Relaxed structures: F-43m CdTe(110) on Fd-3m Ge(110)

3 cells of CdTe(110) on 4 of Ge(110), with [1-1-2] along [1-10]; the film is strained by +0.1% and +0.1% in the plane and +0.1% along its normal. The learned potential PET-MAD placed the film on the substrate, for up to three pairs of terminations. DFT then relaxed up to 6 Å on each side of the interface, with the rest of the substrate held and the rest of the film rigid, and the same atoms of each slab alone.

The strained slab of F-43m CdTe(110) alone (30 Cd and 30 Te atoms), relaxed in r2SCAN+rVV10:
60
Lattice="8.0016 0 0 0 11.316 0 0 0 34.56" pbc="T T F"
Te 0.103 2.786 6.699
Te 2.77 6.558 6.699
Te 5.438 10.33 6.699
Cd 5.704 1.655 7.507
Cd 0.37 5.427 7.507
Cd 3.037 9.199 7.507
Cd 1.259 1.967 9.119
Cd 3.927 5.739 9.119
Cd 6.594 9.511 9.119
Te 3.936 2.901 9.244
Te 6.603 6.673 9.244
Te 1.268 10.445 9.244
Cd 5.311 1.928 11.507
Te 7.978 2.871 11.507
Cd 7.978 5.7 11.507
Te 2.644 6.643 11.507
Cd 2.644 9.472 11.507
Te 5.311 10.415 11.507
Cd 1.31 1.928 13.816
Te 3.978 2.871 13.816
Cd 3.978 5.7 13.816
Te 6.645 6.643 13.816
Cd 6.645 9.472 13.816
Te 1.31 10.415 13.816
Cd 5.311 1.928 16.125
Te 7.978 2.871 16.125
Cd 7.978 5.7 16.125
Te 2.644 6.643 16.125
Cd 2.644 9.472 16.125
Te 5.311 10.415 16.125
Cd 1.31 1.928 18.435
Te 3.978 2.871 18.435
Cd 3.978 5.7 18.435
Te 6.645 6.643 18.435
Cd 6.645 9.472 18.435
Te 1.31 10.415 18.435
Cd 5.311 1.928 20.744
Te 7.978 2.871 20.744
Cd 7.978 5.7 20.744
Te 2.644 6.643 20.744
Cd 2.644 9.472 20.744
Te 5.311 10.415 20.744
Cd 1.31 1.928 23.053
Te 3.978 2.871 23.053
Cd 3.978 5.7 23.053
Te 6.645 6.643 23.053
Cd 6.645 9.472 23.053
Te 1.31 10.415 23.053
Te 7.937 2.901 25.317
Te 2.602 6.673 25.317
Te 5.27 10.445 25.317
Cd 5.261 1.968 25.441
Cd 7.928 5.74 25.441
Cd 2.594 9.512 25.441
Cd 1.704 1.656 27.053
Cd 4.371 5.428 27.053
Cd 7.038 9.2 27.053
Te 4.104 2.786 27.861
Te 6.772 6.558 27.861
Te 1.437 10.33 27.861
